Relaxed surfaces of Cs2PbBi6C14 (P-6)

Miller indices refer to the conventional cell with roughly a = 6.5 Å, c = 14.4 Å. A slab's termination, or an adsorbate's site, needn't be the most stable one. Unless it was free, the lattice is the bulk crystal's, which may come from another functional.

A (20-21) slab (24 Bi, 56 C, 8 Cs and 4 Pb atoms), relaxed in r2SCAN+rVV10 with the first 37 atoms held:
92
Lattice="6.5309 0 0 3.2655 29.0913 0 0 0 29.7197" pbc="T T F"
C 3.265 13.629 12.548
Bi 4.795 7.951 12.566
C 1.867 13.577 12.813
Cs 6.531 24.919 12.864
C 9.331 28.097 12.943
C 7.933 28.044 13.208
C 5.598 13.472 13.342
C 4.198 13.42 13.603
C 5.129 27.939 13.738
C 3.731 27.887 14.002
Cs 3.265 1.973 14.082
C 7.929 13.315 14.133
C 6.531 13.263 14.397
Bi 8.061 18.941 14.379
C 7.466 27.782 14.531
Bi 6.737 4.36 14.555
Bi 4.795 18.871 14.73
C 6.064 27.729 14.797
Pb 3.265 5.898 14.86
C 3.732 13.159 14.923
Bi 8.061 22.017 14.989
Bi 6.737 7.436 15.165
C 2.33 13.106 15.188
Bi 4.795 21.947 15.34
C 3.265 27.625 15.322
Cs 3.265 9.824 15.638
C 8.398 27.573 15.587
C 6.066 13.001 15.717
C 4.668 12.949 15.982
C 5.598 27.468 16.116
C 4.198 27.416 16.377
C 1.863 12.844 16.512
C 6.996 12.791 16.776
Cs 3.265 15.969 16.856
C 7.929 27.311 16.907
Bi 4.795 3.845 17.153
C 6.531 27.259 17.172
Cs 0.611 3.033 7.693
C 5.064 0.803 8.581
C 3.85 0.665 8.813
Bi 3.515 5.688 8.904
C 0.982 0.504 9.158
C 6.156 0.38 9.414
Bi 3.551 8.611 9.667
Pb 7.218 7.061 9.877
Cs 6.978 11.407 9.852
C 3.239 0.13 9.952
C 1.843 0.032 10.159
C 8.88 28.915 10.656
C 7.476 28.808 10.906
C 5.094 13.897 11.059
Bi 1.817 4.538 11.302
C 3.877 13.861 11.321
Cs 6.747 16.836 11.287
C 4.659 28.608 11.412
Bi 4.778 5.021 11.73
C 7.523 13.786 11.727
C 3.267 28.513 11.659
Bi 3.427 19.444 11.828
C 6.162 13.723 12.008
Bi 3.188 22.364 12.241
C 7.001 28.339 12.175
Bi 1.773 8.595 12.347
C 5.598 28.269 12.43
Pb 6.228 20.951 12.493
C 4.199 12.687 17.303
Bi 6.656 18.393 17.444
Bi 1.414 4.338 17.521
C 2.793 12.635 17.567
C 3.633 27.076 17.692
Bi 4.378 6.704 17.763
Bi 6.48 21.386 17.941
C 8.802 26.995 17.964
C 6.529 12.531 18.095
Bi 0.945 7.221 18.183
Pb 2.943 19.958 18.344
C 5.135 12.48 18.355
C 5.93 26.926 18.383
C 4.71 26.811 18.593
C 2.32 12.375 18.888
C 7.446 12.322 19.157
Cs 9.067 24.383 19.44
C 4.687 12.219 19.683
C 3.291 12.172 19.921
Bi 8.231 17.608 20.316
Bi 4.88 18.083 20.337
C 6.912 12.059 20.499
C 5.549 12.008 20.768
Bi 5.112 20.982 20.837
C 2.695 11.93 21.158
Bi 8.176 20.364 21.27
C 1.476 11.888 21.372

A (11-21) slab (24 Bi, 56 C, 8 Cs and 4 Pb atoms), relaxed in r2SCAN+rVV10 with the first 35 atoms held:
92
Lattice="11.3119 0 0 5.656 14.637 0 0 0 29.1109" pbc="T T F"
C 7.811 13.597 12.281
C 11.582 13.596 12.285
Bi 11.312 4.651 12.361
Pb 5.656 6.226 12.51
C 5.386 13.493 12.734
C 9.157 13.492 12.738
Bi 11.312 7.708 13.061
C 6.735 13.389 13.189
C 14.273 13.388 13.192
Cs 5.656 10.127 13.402
C 11.852 13.284 13.648
C 15.618 13.284 13.646
Bi 3.007 4.356 13.651
Bi 8.305 4.356 13.65
C 9.427 13.18 14.101
C 13.197 13.18 14.101
Bi 8.305 7.413 14.35
Bi 3.007 7.413 14.351
C 7.006 13.076 14.556
C 10.772 13.076 14.555
Cs 11.312 1.596 14.8
C 8.351 12.972 15.01
C 15.889 12.971 15.013
Bi 5.656 3.923 15.544
C 5.926 12.867 15.468
C 13.467 12.868 15.464
Pb 11.312 5.497 15.693
C 11.042 12.764 15.917
C 14.813 12.763 15.922
Bi 5.656 6.98 16.244
C 8.617 12.66 16.375
C 12.391 12.66 16.373
Cs 11.312 9.398 16.585
C 6.196 12.555 16.831
C 9.962 12.556 16.829
Cs 5.864 2.021 7.666
Cs 11 3.167 8.235
Bi 5.608 6.006 8.375
C 1.392 0.308 8.476
C 2.568 0.074 8.819
C 10.182 0.404 8.801
C 0.17 0.066 9.182
C 7.782 0.267 9.253
Bi 5.668 8.827 9.265
C 11.031 14.45 9.588
C 9.123 0.019 9.67
Cs 11.424 11.066 10.01
Pb 11.597 6.766 10.08
C 8.645 14.242 10.073
C 12.376 14.388 10.065
Bi 3.261 5.215 10.335
Bi 7.927 5.209 10.311
C 10 14.101 10.485
C 6.176 14.17 10.499
C 7.529 13.987 10.933
Bi 8.158 8.111 10.999
C 15.068 14.068 10.961
Bi 3.162 8.152 11.07
C 12.654 13.896 11.401
C 16.413 13.891 11.39
C 10.238 13.714 11.843
C 14 13.764 11.847
Bi 8.572 3.689 17.03
Bi 2.742 3.714 17.062
C 15.09 12.342 17.251
C 7.537 12.412 17.27
Bi 8.604 6.705 17.649
Bi 2.71 6.729 17.655
C 5.123 12.199 17.692
C 12.676 12.207 17.701
C 14.019 11.967 18.106
C 10.242 12.108 18.167
Cs 5.659 0.77 18.293
C 7.77 11.923 18.593
C 11.603 11.874 18.583
Pb 5.661 4.996 18.938
C 5.4 11.582 18.971
C 9.124 11.767 19.004
Bi 11.323 3.461 19.058
C 14.302 11.226 19.316
C 6.742 11.456 19.438
Bi 11.316 6.431 19.667
C 4.336 10.98 19.7
C 11.946 11.156 19.82
C 13.243 10.719 20.118
Bi 8.363 3.184 20.171
Bi 2.981 3.267 20.189
C 9.545 11.183 20.209
C 10.726 10.92 20.498
Bi 8.306 6.07 20.719
Bi 3.041 6.19 20.699
Cs 6.03 9.465 21.662
